Relaxed structures: P-6m2 WN(0001) on R-3 Pd20Te7(10-11)

8 cells of WN(0001) on 1 of Pd20Te7(10-11), with [14-50] along [1-10-1]; the film is strained by +4.4% and +3.2% in the plane and −2.6% along its normal. The learned potential PET-MAD placed the film on the substrate, for up to three pairs of terminations. DFT then relaxed up to 6 Å on each side of the interface, with the rest of the substrate held and the rest of the film rigid, and the same atoms of each slab alone.

The interface (32 N, 40 Pd, 14 Te and 32 W atoms), relaxed in r2SCAN+rVV10:
118
Lattice="7.8188 0 0 -1.2056 7.7253 0 0 0 40.32" pbc="T T F"
Te 6.757 1.29 7.31
Pd 4.432 2.35 7.836
Te 4.178 4.972 8.096
Pd 6.742 3.832 8.342
Pd 1.92 3.345 8.397
Pd 1.333 5.995 8.396
Pd 6.418 6.661 8.351
Te 2.566 0.797 8.873
Pd 3.838 7.525 9.025
Pd 0.058 1.538 9.711
Pd 5.287 2.265 10.4
Te 0.439 4.336 10.373
Pd 2.945 5.197 10.601
Pd 5.679 5.227 10.653
Pd 0.129 6.955 10.8
Pd 2.353 2.373 11.09
Te 6.531 0.04 11.557
Pd 3.86 0.129 11.626
Pd 7.043 3.243 12.379
Te 4.271 3.574 12.37
Pd 0.851 0.995 12.889
Pd 6.715 5.941 13.283
Pd 1.721 4.143 13.372
Pd 3.888 5.96 13.366
Te 1.379 6.839 13.662
Pd 6.04 0.821 14.11
Pd 3.315 1.808 14.08
Pd 5.526 3.661 14.688
Te 0.172 2.643 14.88
Pd 1.085 0.273 15.693
Pd 0.231 5.191 15.69
Te 5.408 6.317 15.779
Pd 3.117 4.636 15.864
Pd 2.765 7.443 15.867
Te 4.054 2.279 16.679
Pd 6.397 0.909 17.047
Pd 1.318 2.984 17.259
Pd 6.344 3.708 17.31
Te 1.634 5.801 17.883
Pd 2.606 0.749 18.35
Pd -0.797 6.789 18.259
Pd 3.78 6.958 18.943
Te 0.145 1.602 19.14
Pd 2.988 3.998 19.157
Pd 4.996 2.029 19.252
Te 5.486 4.965 19.376
Te 3.881 0.687 21.255
Pd -0.111 7.545 21.322
Pd 1.605 2.768 21.363
Pd 2.19 5.543 21.372
Pd 6.757 1.751 21.469
Pd 4.46 3.728 21.499
Pd -0.647 4.641 21.478
Pd 5.01 6.568 21.479
W 5.576 0.453 23.545
W 0.568 1.408 23.512
W 3.285 2.38 23.509
W 6.117 3.343 23.549
W 1.079 4.323 23.489
W 3.825 5.285 23.52
W 6.651 6.281 23.509
W 1.562 7.18 23.508
N 3.885 0.78 24.907
N 6.703 1.751 24.919
N 1.635 2.71 24.93
N 4.415 3.679 24.904
N -0.602 4.647 24.934
N 2.169 5.622 24.917
N 4.953 6.553 24.938
N -0.076 7.544 24.925
W 5.589 0.456 26.26
W 0.541 1.421 26.272
W 3.321 2.395 26.265
W 6.101 3.362 26.262
W 1.083 4.336 26.257
W 3.849 5.274 26.271
W 6.646 6.262 26.267
W 1.594 7.224 26.278
N 3.909 0.787 27.665
N 6.681 1.748 27.68
N 1.645 2.72 27.681
N 4.429 3.676 27.677
N -0.605 4.644 27.684
N 2.176 5.619 27.684
N 4.954 6.579 27.688
N -0.079 7.544 27.686
W 5.586 0.462 29.08
W 0.549 1.428 29.08
W 3.33 2.394 29.08
W 6.111 3.359 29.08
W 1.074 4.325 29.08
W 3.855 5.291 29.08
W 6.637 6.256 29.08
W 1.599 7.222 29.08
N 3.911 0.788 30.387
N 6.692 1.754 30.387
N 1.654 2.719 30.387
N 4.436 3.685 30.387
N -0.602 4.651 30.387
N 2.18 5.616 30.387
N 4.961 6.582 30.387
N -0.076 7.548 30.387
W 5.599 0.476 31.959
W 0.562 1.442 31.959
W 3.343 2.407 31.959
W 6.125 3.373 31.959
W 1.087 4.339 31.959
W 3.868 5.304 31.959
W 6.65 6.27 31.959
W 1.612 7.236 31.959
N 3.927 0.808 33.023
N 6.709 1.773 33.023
N 1.671 2.739 33.023
N 4.453 3.705 33.023
N -0.585 4.67 33.023
N 2.196 5.636 33.023
N 4.978 6.602 33.023
N -0.06 7.567 33.023

The strained slab of P-6m2 WN(0001) alone (32 N and 32 W atoms), relaxed in r2SCAN+rVV10:
64
Lattice="7.8188 0 0 -1.2056 7.7253 0 0 0 23.04" pbc="T T F"
W 5.526 0.458 6.795
W 0.487 1.425 6.795
W 3.27 2.39 6.795
W 6.05 3.356 6.795
W 1.014 4.321 6.795
W 3.793 5.288 6.795
W 6.576 6.252 6.795
W 1.538 7.218 6.795
N 3.855 0.792 8.164
N 6.637 1.757 8.163
N 1.599 2.723 8.164
N 4.38 3.688 8.163
N -0.657 4.655 8.164
N 2.124 5.62 8.163
N 4.905 6.585 8.163
N -0.132 7.551 8.164
W 5.532 0.468 9.504
W 0.496 1.433 9.504
W 3.276 2.399 9.504
W 6.058 3.364 9.504
W 1.02 4.331 9.504
W 3.802 5.296 9.504
W 6.583 6.262 9.504
W 1.546 7.227 9.504
N 3.856 0.792 10.939
N 6.637 1.757 10.939
N 1.599 2.723 10.939
N 4.381 3.689 10.939
N -0.657 4.655 10.939
N 2.125 5.62 10.939
N 4.906 6.586 10.939
N -0.131 7.552 10.939
W 5.533 0.467 12.334
W 0.495 1.433 12.334
W 3.277 2.398 12.334
W 6.058 3.364 12.334
W 1.02 4.33 12.334
W 3.802 5.295 12.334
W 6.583 6.261 12.334
W 1.546 7.227 12.334
N 3.857 0.793 13.64
N 6.638 1.758 13.64
N 1.601 2.724 13.64
N 4.382 3.69 13.64
N -0.655 4.655 13.64
N 2.126 5.621 13.64
N 4.908 6.586 13.64
N -0.13 7.552 13.64
W 5.546 0.48 15.213
W 0.508 1.446 15.213
W 3.29 2.412 15.213
W 6.071 3.377 15.213
W 1.034 4.343 15.213
W 3.815 5.309 15.213
W 6.596 6.274 15.213
W 1.559 7.24 15.213
N 3.874 0.812 16.276
N 6.655 1.778 16.276
N 1.618 2.744 16.276
N 4.399 3.709 16.276
N -0.638 4.675 16.276
N 2.143 5.641 16.276
N 4.924 6.606 16.276
N -0.113 7.572 16.276

The interface (32 N, 40 Pd, 14 Te and 32 W atoms), relaxed in r2SCAN+rVV10:
118
Lattice="7.8188 0 0 -1.2056 7.7253 0 0 0 40.32" pbc="T T F"
Te 2.864 0.712 7.341
Pd 4.013 7.274 7.643
Pd -0.083 1.549 8.118
Te 0.242 4.241 8.143
Pd 5.062 2.338 8.291
Pd 5.599 5.188 8.811
Pd 0.14 6.879 8.868
Pd 2.248 2.601 9.046
Pd 2.568 5.375 9.037
Te 5.401 7.658 9.734
Pd 3.832 0.369 9.938
Pd 7.013 3.292 10.368
Te 4.218 3.609 10.413
Pd 0.949 1.089 10.962
Pd 6.736 5.976 11.423
Pd 1.676 4.155 11.458
Pd 3.9 5.994 11.577
Te 1.367 6.831 11.802
Pd 6.067 0.868 12.158
Pd 3.327 1.894 12.261
Pd 5.526 3.661 12.796
Te 0.172 2.643 12.988
Pd 1.085 0.273 13.801
Pd 0.231 5.191 13.798
Te 5.408 6.317 13.886
Pd 3.117 4.636 13.972
Pd 2.765 7.443 13.975
Te 4.03 2.266 14.785
Pd 6.494 1.248 14.977
Pd 0.887 3.101 15.585
Pd 5.981 4.088 15.555
Te 1.617 5.796 16.003
Pd 2.481 0.765 16.293
Pd -0.891 6.674 16.299
Pd 4.1 6.693 16.382
Pd 3.313 3.852 16.8
Pd 5.044 1.688 17.227
Te 0.044 1.391 17.337
Pd 0.259 4.655 17.955
Te 5.327 4.802 18.241
Pd 1.975 2.612 18.847
Pd 2.756 5.59 18.904
Pd 0.201 7.325 18.89
Pd 5.155 7.434 18.869
Te 3.83 0.581 19.161
Pd 6.61 2.709 19.264
Te 0.562 3.169 21.133
Pd 3.139 3.833 21.23
Pd 5.805 4.652 21.189
Pd 0.878 5.795 21.22
Te 6.373 7.407 21.24
Pd 2.477 0.865 21.338
Pd 5.143 1.782 21.324
Pd 3.578 6.649 21.313
W 6.968 1.482 23.431
W 4.741 3.413 23.426
W 2.481 5.344 23.434
W 4.192 0.504 23.466
W 1.997 2.475 23.493
W -0.282 4.437 23.47
W 5.272 6.24 23.471
W 0.248 7.274 23.523
N 5.904 0.186 24.873
N 0.851 1.163 24.918
N 3.619 2.127 24.915
N 6.415 3.076 24.878
N 1.364 4.064 24.935
N 4.146 5.013 24.922
N -0.884 5.96 24.926
N 1.885 6.936 24.93
W 4.214 0.505 26.211
W 6.984 1.474 26.218
W 1.942 2.447 26.238
W 4.733 3.399 26.217
W -0.314 4.354 26.238
W 2.471 5.337 26.227
W 5.25 6.299 26.228
W 0.213 7.271 26.244
N 5.883 0.195 27.638
N 6.404 3.082 27.642
N 0.843 1.154 27.657
N 3.62 2.117 27.66
N 1.37 4.054 27.664
N 4.154 5.018 27.658
N -0.888 5.98 27.662
N 1.896 6.95 27.659
W 4.204 0.512 29.046
W 6.985 1.478 29.046
W 1.947 2.444 29.046
W 4.729 3.409 29.046
W -0.309 4.375 29.046
W 2.473 5.341 29.046
W 5.254 6.306 29.046
W 0.217 7.272 29.046
N 5.88 0.186 30.353
N 0.842 1.152 30.353
N 3.623 2.118 30.353
N 6.405 3.083 30.353
N 1.367 4.049 30.353
N 4.149 5.015 30.353
N -0.889 5.98 30.353
N 1.893 6.946 30.353
W 4.192 0.497 31.925
W 6.974 1.463 31.925
W 1.936 2.428 31.925
W 4.718 3.394 31.925
W -0.32 4.36 31.925
W 2.461 5.325 31.925
W 5.243 6.291 31.925
W 0.205 7.257 31.925
N 5.863 0.167 32.988
N 0.825 1.132 32.988
N 3.606 2.098 32.988
N 6.388 3.063 32.988
N 1.35 4.029 32.988
N 4.132 4.995 32.988
N -0.906 5.96 32.988
N 1.876 6.926 32.988

The interface (32 N, 40 Pd, 14 Te and 32 W atoms), relaxed in r2SCAN+rVV10:
118
Lattice="7.8188 0 0 -1.2056 7.7253 0 0 0 40.32" pbc="T T F"
Te 0.409 4.184 7.393
Pd 0.123 1.45 7.703
Pd 5.298 2.29 7.874
Pd 5.732 5.143 8.093
Pd 2.417 2.689 8.31
Pd 2.77 5.475 8.282
Pd 0.208 6.711 8.341
Te 4.968 7.562 8.625
Pd 3.659 0.405 9.083
Pd 7.17 3.391 9.704
Te 4.28 3.703 9.733
Pd 1.084 1.14 10.201
Pd 6.599 6.152 10.711
Pd 1.773 4.18 10.774
Pd 3.844 6.104 10.869
Te 1.305 6.824 11.019
Pd 6.177 0.918 11.136
Pd 3.465 1.892 11.481
Pd 5.591 3.719 12.044
Te 0.191 2.623 12.215
Pd 1.085 0.273 13.035
Pd 0.231 5.191 13.032
Te 5.408 6.317 13.12
Pd 3.117 4.636 13.205
Pd 2.765 7.443 13.208
Te 4.03 2.266 14.018
Pd 6.494 1.248 14.211
Pd 0.887 3.101 14.819
Pd 5.981 4.088 14.789
Te 1.617 5.796 15.236
Pd 2.481 0.765 15.527
Pd -0.891 6.674 15.532
Pd 4.1 6.693 15.616
Pd 3.351 3.914 16.009
Te -0.065 1.351 16.582
Pd 4.972 1.618 16.679
Pd 0.351 4.528 17.184
Te 5.476 5.033 17.17
Pd 2.004 2.311 17.838
Pd 2.757 5.952 17.962
Pd 5.186 7.403 18.299
Pd 4.323 3.418 18.905
Pd 0.182 7.482 18.915
Te 3.881 0.716 18.958
Pd 7.024 2.289 18.969
Pd 6.721 5.053 19.457
Te 1.573 4.317 19.568
Te 7.499 0.366 21.063
Te 4.92 4.63 21.246
Pd 2.286 1.33 21.32
Pd 5.006 2.022 21.293
Pd 3.148 7.077 21.322
Pd 0.036 3.244 21.43
Pd 0.566 6.046 21.403
W 6.57 6.488 23.431
W 5.599 0.585 23.453
W 0.573 1.619 23.478
W 3.323 2.604 23.453
W 6.091 3.508 23.483
W 1.109 4.536 23.484
W 3.809 5.476 23.481
W 1.595 7.409 23.456
N 5.528 5.161 24.849
N 7.252 0.321 24.858
N 2.234 1.311 24.86
N 5.005 2.23 24.87
N -0.023 3.221 24.874
N 2.756 4.187 24.884
N 0.483 6.124 24.865
N 3.258 7.085 24.877
W 5.576 0.632 26.214
W 0.55 1.608 26.21
W 3.34 2.556 26.206
W 6.112 3.529 26.198
W 1.081 4.508 26.212
W 3.855 5.477 26.224
W 6.636 6.426 26.199
W 1.594 7.408 26.2
N 7.265 0.314 27.613
N 2.226 1.285 27.633
N 5.011 2.259 27.627
N -0.032 3.212 27.638
N 2.752 4.174 27.625
N 5.55 5.149 27.613
N 0.494 6.116 27.633
N 3.278 7.08 27.632
W 5.585 0.639 29.025
W 0.548 1.605 29.025
W 3.329 2.57 29.025
W 6.11 3.536 29.025
W 1.073 4.502 29.025
W 3.854 5.467 29.025
W 6.636 6.433 29.025
W 1.598 7.399 29.025
N 7.261 0.313 30.331
N 2.224 1.279 30.331
N 5.005 2.244 30.331
N -0.032 3.21 30.331
N 2.749 4.176 30.331
N 5.53 5.141 30.331
N 0.493 6.107 30.331
N 3.274 7.073 30.331
W 5.574 0.624 31.904
W 0.536 1.59 31.904
W 3.318 2.555 31.904
W 6.099 3.521 31.904
W 1.062 4.487 31.904
W 3.843 5.452 31.904
W 6.624 6.418 31.904
W 1.587 7.384 31.904
N 7.244 0.293 32.967
N 2.207 1.259 32.967
N 4.988 2.225 32.967
N -0.049 3.191 32.967
N 2.732 4.156 32.967
N 5.513 5.122 32.967
N 0.476 6.087 32.967
N 3.257 7.053 32.967
